Relaxed surfaces of SiMn2Co2 (R-3m)

Miller indices refer to the conventional cell with roughly a = 4.0 Å, c = 12.3 Å. A slab's termination, or an adsorbate's site, needn't be the most stable one. Unless it was free, the lattice is the bulk crystal's, which may come from another functional.

A (0001) slab (8 Co, 8 Mn and 4 Si atoms), relaxed in r2SCAN:
20
Lattice="4.0058 0 0 -2.0029 3.4691 0 0 0 30.0858" pbc="T T F"
Mn 0 0 7.194
Co 2.003 1.156 8.207
Si 0 2.313 8.59
Co 0 0 9.632
Mn 2.003 1.156 10.498
Mn 0 2.313 11.286
Co 0 0 12.176
Si 2.003 1.156 12.968
Co 0 2.313 13.76
Mn 0 0 14.612
Mn 2.003 1.156 15.474
Co 0 2.313 16.325
Si 0 0 17.117
Co 2.003 1.156 17.91
Mn 0 2.313 18.799
Mn 0 0 19.587
Co 2.003 1.156 20.452
Si 0 2.313 21.495
Co 0 0 21.879
Mn 2.003 1.156 22.892

A (01-15) slab (24 Co, 24 Mn and 12 Si atoms), relaxed in r2SCAN:
60
Lattice="4.0058 0 0 0 14.2472 0 0 0 24.4705" pbc="T T F"
Mn 0 4.081 6.944
Mn 2.003 11.205 6.944
Si 0 1.287 7.19
Co 2.003 2.63 7.234
Mn 2.003 5.655 7.2
Co 0 7.116 7.25
Si 2.003 8.41 7.19
Co 0 9.753 7.234
Mn 0 12.778 7.2
Co 2.003 14.239 7.25
Si 0 5.6 9.126
Si 2.003 12.723 9.126
Mn 2.003 1.355 9.244
Mn 0 2.831 9.184
Co 2.003 4.235 9.224
Co 2.003 7.037 9.212
Mn 0 8.479 9.244
Mn 2.003 9.954 9.184
Co 0 11.359 9.224
Co 0 14.161 9.212
Co 0 1.425 11.25
Si 2.003 2.825 11.239
Co 0 4.227 11.185
Mn 2.003 5.64 11.213
Mn 0 7.072 11.235
Co 2.003 8.548 11.25
Si 0 9.949 11.239
Co 2.003 11.35 11.185
Mn 0 12.764 11.213
Mn 2.003 14.196 11.235
Co 2.003 1.391 13.221
Mn 0 2.867 13.236
Si 2.003 7.114 13.231
Co 0 8.514 13.221
Mn 2.003 9.991 13.236
Si 0 14.237 13.231
Mn 2.003 4.299 13.257
Co 0 5.713 13.286
Mn 0 11.422 13.257
Co 2.003 12.836 13.286
Mn 0 1.461 15.226
Co 2.003 5.704 15.246
Mn 2.003 8.584 15.226
Co 0 12.827 15.246
Co 2.003 2.902 15.258
Si 0 4.339 15.344
Mn 0 7.109 15.286
Co 0 10.026 15.258
Si 2.003 11.463 15.344
Mn 2.003 14.232 15.286
Co 0 0.186 17.236
Co 0 2.823 17.221
Co 2.003 7.309 17.236
Co 2.003 9.947 17.221
Si 2.003 1.529 17.281
Mn 2.003 4.285 17.271
Si 0 8.652 17.281
Mn 0 11.408 17.271
Mn 0 5.858 17.527
Mn 2.003 12.982 17.527

A (11-20) slab (24 Co, 24 Mn and 12 Si atoms), relaxed in r2SCAN:
60
Lattice="6.9382 0 0 -2.3127 8.3225 0 0 0 24.2944" pbc="T T F"
Mn 5.804 1.576 7.044
Mn 3.447 2.586 7.044
Mn 1.179 5.737 7.044
Mn -1.179 6.747 7.044
Si 3.469 0 7.198
Co 1.262 0.82 7.172
Co 1.05 3.342 7.172
Si -1.156 4.161 7.198
Co 3.575 4.981 7.172
Co 3.363 7.503 7.172
Si 0 0 9.11
Mn 2.327 1.656 9.145
Mn -0.014 2.505 9.145
Si 2.313 4.161 9.11
Mn 4.64 5.817 9.145
Mn 2.298 6.667 9.145
Co 4.64 0.808 9.154
Co 4.611 3.353 9.154
Co 0.014 4.969 9.154
Co -0.014 7.515 9.154
Si 3.469 0 11.143
Co 1.154 0.798 11.141
Co 1.159 3.363 11.141
Si -1.156 4.161 11.143
Co 3.467 4.96 11.141
Co 3.471 7.524 11.141
Mn 5.782 1.649 11.153
Mn 3.469 2.512 11.153
Mn 1.157 5.81 11.153
Mn -1.157 6.673 11.153
Mn 2.313 1.649 13.142
Mn 0 2.512 13.142
Mn 4.626 5.81 13.142
Mn 2.313 6.673 13.142
Si 0 0 13.151
Co 4.623 0.798 13.153
Co 4.628 3.363 13.153
Si 2.313 4.161 13.151
Co -0.002 4.96 13.153
Co 0.002 7.524 13.153
Co 1.171 0.808 15.14
Mn 5.796 1.656 15.149
Mn 3.455 2.505 15.149
Co 1.142 3.353 15.14
Co 3.484 4.969 15.14
Mn 1.171 5.817 15.149
Mn -1.171 6.667 15.149
Co 3.455 7.515 15.14
Si 3.469 0 15.185
Si -1.156 4.161 15.185
Si 0 0 17.096
Co 4.731 0.82 17.122
Co 4.519 3.342 17.122
Si 2.313 4.161 17.096
Co 0.106 4.981 17.122
Co -0.106 7.503 17.122
Mn 2.335 1.576 17.25
Mn -0.022 2.586 17.25
Mn 4.648 5.737 17.25
Mn 2.29 6.747 17.25

A (01-18) slab (32 Co, 32 Mn and 16 Si atoms, net moment 0.3 μB), relaxed in r2SCAN:
80
Lattice="4.0058 0 0 0 20.2875 0 0 0 26.7971" pbc="T T F"
Mn 0 16.12 7.315
Co 2.003 17.66 7.622
Si 0 18.918 7.791
Mn 0 1.412 8.048
Co 2.003 20.228 8.06
Mn 2.003 2.904 8.581
Mn 2.003 13.049 8.623
Co 0 4.335 8.903
Si 2.003 15.734 9.025
Si 2.003 5.621 9.111
Co 0 14.518 9.137
Co 0 6.941 9.402
Mn 2.003 8.436 9.488
Co 0 17.186 9.514
Mn 2.003 18.584 9.798
Mn 0 9.988 9.877
Mn 0 20.041 10.023
Co 2.003 1.128 10.312
Co 2.003 11.291 10.391
Si 0 12.563 10.375
Si 0 2.483 10.468
Co 2.003 3.872 10.82
Co 2.003 14.038 10.874
Mn 0 5.278 11.118
Mn 0 15.432 11.243
Mn 2.003 6.743 11.369
Mn 2.003 16.819 11.467
Co 0 8.151 11.625
Co 0 18.262 11.79
Si 2.003 9.503 11.921
Si 2.003 19.633 12.024
Co 0 0.733 12.24
Co 0 10.889 12.201
Mn 2.003 2.117 12.521
Mn 2.003 12.279 12.554
Mn 0 3.518 12.81
Mn 0 13.645 12.88
Co 2.003 4.963 13.102
Co 2.003 15.064 13.214
Si 0 6.349 13.338
Si 0 16.45 13.468
Co 2.003 7.732 13.584
Co 2.003 17.836 13.703
Mn 0 9.147 13.914
Mn 0 19.283 13.996
Mn 2.003 10.508 14.221
Mn 2.003 0.403 14.271
Co 0 1.784 14.561
Co 0 11.896 14.58
Si 2.003 3.17 14.774
Si 2.003 13.282 14.851
Co 0 4.54 15.013
Co 0 14.635 15.175
Mn 2.003 5.983 15.336
Mn 2.003 16.046 15.436
Mn 0 7.368 15.56
Mn 0 17.521 15.696
Co 2.003 8.76 15.919
Co 2.003 18.943 15.978
Si 0 0.044 16.336
Si 0 10.22 16.407
Co 2.003 11.496 16.385
Co 2.003 1.395 16.479
Mn 0 2.762 16.781
Mn 0 12.78 16.911
Mn 2.003 4.219 17.001
Co 0 5.615 17.288
Mn 2.003 14.303 17.271
Co 0 15.842 17.418
Co 0 8.281 17.665
Si 2.003 17.214 17.664
Si 2.003 7.068 17.775
Co 0 18.478 17.916
Mn 2.003 9.756 18.168
Mn 2.003 19.926 18.217
Co 2.003 2.578 18.739
Mn 0 1.111 18.764
Si 0 3.885 19.013
Co 2.003 5.142 19.179
Mn 0 6.68 19.487
